Relaxed surfaces of Ba4Ta2O9 (P321)

Miller indices refer to the conventional cell with roughly a = 10.3 Å, c = 8.5 Å. A slab's termination, or an adsorbate's site, needn't be the most stable one. Unless it was free, the lattice is the bulk crystal's, which may come from another functional.

A (11-20) slab (24 Ba, 54 O and 12 Ta atoms), relaxed in r2SCAN with the first 39 atoms held:
90
Lattice="8.4849 0 0 0 17.8249 0 0 0 24.7019" pbc="T T F"
O 4.481 4.499 10.511
O 8.287 4.523 10.491
O 4.242 7.621 10.541
O 4.242 10.204 10.541
O 0.198 13.302 10.491
O 4.004 13.325 10.511
O 4.481 1.587 10.762
O 8.287 1.592 10.792
O 0.198 16.233 10.792
O 4.004 16.238 10.762
O 2.137 3.098 11.321
O 6.348 14.727 11.321
Ba 2.186 5.838 11.399
Ba 6.299 11.987 11.399
Ba 2.186 0.149 11.477
O 1.929 8.83 11.51
O 6.556 8.995 11.51
Ba 6.299 17.676 11.477
Ba 6.299 5.986 11.656
Ba 2.186 11.838 11.656
Ba 4.242 8.912 13.046
Ba 0 3.01 13.203
O 0.198 6.115 13.249
O 8.287 11.709 13.249
Ba 0 14.815 13.203
Ba 4.242 2.815 13.316
O 4.004 6.086 13.259
Ba 0 8.912 13.271
O 4.481 11.738 13.259
Ba 4.242 15.01 13.316
O 4.242 0 13.45
O 6.556 1.443 14.012
O 1.929 16.382 14.012
O 6.348 4.684 14.068
O 2.137 13.141 14.068
O 1.929 1.526 14.156
O 6.556 16.299 14.156
O 6.348 7.326 14.288
O 2.137 10.499 14.288
O 4.505 2.674 8.126
O 8.301 2.771 8.143
O 0.184 15.053 8.143
O 3.98 15.151 8.126
Ba 0.043 5.767 8.239
Ba 8.442 12.058 8.239
Ba 4.242 0 8.29
O 4.242 8.912 8.336
Ba 0 0 8.352
Ba 4.171 6.114 8.36
Ba 4.314 11.71 8.36
O 2.158 4.252 8.967
O 6.559 7.289 9.049
O 1.91 7.396 8.952
O 6.575 10.429 8.952
O 1.926 10.536 9.049
O 6.327 13.573 8.967
O 2.129 1.448 9.17
O 6.356 16.377 9.17
Ta 3.663 2.971 9.734
Ta 4.821 14.854 9.734
Ta 0.663 2.951 9.78
Ta 2.716 8.939 9.756
Ta 5.769 8.886 9.756
Ta 7.822 14.874 9.78
Ta 5.73 0.027 14.984
Ta 7.887 5.935 14.985
Ta 4.803 5.972 14.98
Ta 0.598 11.89 14.985
Ta 3.682 11.853 14.98
Ta 2.755 17.797 14.984
O 0.178 4.279 15.625
O 8.307 13.545 15.625
O 4.275 1.371 15.674
O 4.01 4.369 15.681
O 4.474 13.456 15.681
O 4.21 16.454 15.674
O 0.228 7.403 15.828
O 3.999 7.431 15.842
O 4.486 10.394 15.842
O 8.257 10.422 15.828
Ba 6.27 3.151 16.344
Ba 2.215 14.674 16.344
O 6.359 5.834 16.384
O 2.126 11.991 16.384
Ba 2.151 2.786 16.524
Ba 6.352 8.684 16.499
Ba 2.132 9.141 16.499
Ba 6.333 15.039 16.524
O 1.897 0.076 16.613
O 6.588 17.749 16.613

A (10-10) slab (24 Ba, 54 O and 12 Ta atoms), relaxed in r2SCAN:
90
Lattice="8.4849 0 0 0 10.2912 0 0 0 33.7587" pbc="T T F"
O 0.282 9.348 8.244
O 3.938 9.149 8.261
O 6.356 0.809 8.416
Ta 4.826 10.221 9.414
Ta 7.86 0.037 9.467
Ba 2.18 3.205 9.456
Ba 0.014 7.192 9.493
O 4.014 1.687 9.577
Ba 6.285 3.046 9.645
Ba 4.321 7.012 9.647
O 0.187 1.791 9.73
O 6.364 8.808 9.658
O 2 5.922 10.645
O 6.596 5.883 10.761
O 4.3 4.371 10.953
O 0.175 9.391 11.018
O 4.05 9.492 11.031
O 6.363 0.843 11.063
O 1.956 3.393 12.138
Ta 2.747 5.13 12.244
Ta 5.75 5.169 12.317
O 4.212 6.648 12.26
Ba 6.318 8.716 12.344
Ba 4.286 1.772 12.434
Ba 8.46 1.607 12.476
O 6.586 3.487 12.512
Ba 2.188 8.672 12.609
O 4.196 4.422 13.563
O 1.849 5.966 13.696
O 6.511 6.139 13.767
O 2.148 0.67 14.097
O 4.479 9.302 14.123
O 8.285 9.321 14.116
Ba 4.213 6.77 15.17
O 4.496 1.697 15.285
O 8.294 1.717 15.306
Ba 2.184 3.287 15.283
Ba 6.314 3.566 15.422
Ba 8.475 6.906 15.379
Ta 0.638 0.022 15.486
Ta 3.665 0.019 15.483
O 2.138 8.771 15.605
O 2.152 0.904 16.74
O 0.202 4.495 16.709
O 3.991 4.492 16.721
O 6.333 6.05 17.019
O 4.494 9.638 17.038
O 8.283 9.641 17.05
O 6.347 3.625 18.153
Ta 4.82 5.164 18.276
Ta 7.847 5.167 18.273
Ba 2.171 8.712 18.337
Ba 0.01 1.76 18.38
O 3.989 6.842 18.474
O 0.191 6.863 18.453
Ba 6.301 8.432 18.476
Ba 4.272 1.624 18.589
O 0.2 4.175 19.643
O 4.006 4.156 19.636
O 6.337 5.815 19.662
O 1.974 0.993 19.991
O 6.636 0.82 20.063
O 4.289 9.567 20.195
Ba 6.296 3.526 21.149
O 1.899 8.632 21.247
Ba 0.025 6.753 21.283
Ba 4.199 6.918 21.325
Ta 2.735 0.024 21.442
Ba 2.167 3.57 21.415
O 4.273 1.503 21.498
Ta 5.738 10.275 21.514
O 6.529 8.539 21.621
O 8.31 4.245 22.74
O 4.435 4.346 22.727
O 2.122 5.989 22.696
O 4.185 9.516 22.805
O 1.889 0.737 22.998
O 6.485 0.777 23.113
O 8.297 6.937 24.029
Ba 4.164 1.867 24.112
O 2.121 3.662 24.101
Ba 2.2 8.192 24.114
O 4.471 6.833 24.182
Ba 8.471 2.046 24.265
Ta 3.659 5.075 24.345
Ta 0.625 5.183 24.292
Ba 6.305 8.35 24.303
O 2.129 5.955 25.343
O 4.547 4.003 25.497
O 8.203 4.202 25.514

A (11-20) slab (36 Ba, 81 O and 18 Ta atoms), relaxed in r2SCAN with the first 63 atoms held:
135
Lattice="8.4849 0 0 0 17.8249 0 0 0 29.8475" pbc="T T F"
Ba 2.186 5.838 11.399
Ba 6.299 11.987 11.399
Ba 2.186 0.149 11.477
O 1.929 8.83 11.51
O 6.556 8.995 11.51
Ba 6.299 17.676 11.477
Ba 6.299 5.986 11.656
Ba 2.186 11.838 11.656
Ba 4.242 8.912 13.046
Ba 0 3.01 13.203
O 0.198 6.115 13.249
O 8.287 11.709 13.249
Ba 0 14.815 13.203
Ba 4.242 2.815 13.316
O 4.004 6.086 13.259
Ba 0 8.912 13.271
O 4.481 11.738 13.259
Ba 4.242 15.01 13.316
O 4.242 0 13.45
O 6.556 1.443 14.012
O 1.929 16.382 14.012
O 6.348 4.684 14.068
O 2.137 13.141 14.068
O 1.929 1.526 14.156
O 6.556 16.299 14.156
O 6.348 7.326 14.288
O 2.137 10.499 14.288
Ta 2.745 0 14.941
Ta 5.74 0 14.941
Ta 4.83 5.942 14.941
Ta 7.852 5.942 14.941
Ta 0.633 11.883 14.941
Ta 3.655 11.883 14.941
O 0.198 4.389 15.637
O 8.287 13.436 15.637
O 4.242 1.291 15.687
O 4.004 4.413 15.657
O 4.481 13.412 15.657
O 4.242 16.534 15.687
O 0.198 7.32 15.938
O 4.004 7.326 15.907
O 4.481 10.499 15.907
O 8.287 10.505 15.938
Ba 6.299 3.075 16.545
O 6.348 5.815 16.466
O 2.137 12.01 16.466
Ba 2.186 14.75 16.545
Ba 6.299 8.764 16.622
Ba 2.186 9.061 16.622
O 6.556 0.083 16.655
O 1.929 17.742 16.655
Ba 2.186 2.926 16.802
Ba 6.299 14.899 16.802
Ba 4.242 0 18.191
Ba 0 5.902 18.349
Ba 0 11.923 18.349
Ba 0 0 18.417
O 4.481 2.826 18.405
O 8.287 2.797 18.395
O 0.198 15.028 18.395
O 4.004 14.999 18.405
Ba 4.242 6.098 18.462
Ba 4.242 11.727 18.462
O 4.452 2.662 8.036
O 4.033 15.162 8.036
O 8.283 2.808 8.158
Ba 0.034 5.735 8.24
Ba 8.451 12.09 8.24
O 0.202 15.017 8.158
Ba 0 0 8.329
Ba 4.242 0 8.268
Ba 4.172 6.13 8.326
O 4.242 8.912 8.331
Ba 4.312 11.695 8.326
O 2.156 4.242 8.977
O 6.561 7.294 9.046
O 1.908 7.392 8.956
O 6.577 10.433 8.956
O 1.924 10.531 9.046
O 6.329 13.583 8.977
O 2.094 1.451 9.142
O 6.39 16.373 9.142
Ta 3.674 2.968 9.668
Ta 4.811 14.857 9.668
Ta 0.669 2.923 9.784
Ta 2.715 8.937 9.751
Ta 5.77 8.888 9.751
Ta 7.816 14.902 9.784
O 4.564 4.499 10.362
O 3.921 13.326 10.362
O 8.317 4.523 10.494
O 4.242 7.617 10.534
O 4.243 10.208 10.534
O 0.168 13.302 10.494
O 4.479 1.528 10.635
O 4.006 16.297 10.635
O 8.278 1.539 10.769
O 0.207 16.285 10.769
O 2.179 3.046 11.33
O 6.305 14.779 11.33
O 4.242 8.912 18.611
O 2.146 4.271 19.224
O 6.339 13.554 19.224
O 1.846 7.474 19.281
O 6.639 10.351 19.281
O 2.138 1.591 19.41
O 6.485 7.297 19.356
O 2 10.528 19.356
O 6.347 16.234 19.41
Ta 3.681 2.941 20.123
Ta 0.599 2.976 20.128
Ta 7.886 14.849 20.128
Ta 4.804 14.884 20.123
Ta 2.751 8.906 20.175
Ta 5.734 8.919 20.175
O 4.469 4.537 20.83
O 8.305 4.62 20.775
O 0.18 13.205 20.775
O 4.016 13.287 20.83
O 4.159 7.554 20.853
O 4.326 10.271 20.853
O 4.485 1.48 20.982
O 8.257 1.507 20.966
O 0.228 16.318 20.966
O 4 16.345 20.982
O 2.125 3.062 21.522
Ba 2.206 5.758 21.496
Ba 6.279 12.067 21.496
O 6.36 14.763 21.522
Ba 2.134 0.228 21.636
Ba 6.351 17.596 21.636
Ba 6.327 6.082 21.697
Ba 2.158 11.743 21.697
O 6.583 8.725 21.796
O 1.902 9.1 21.796
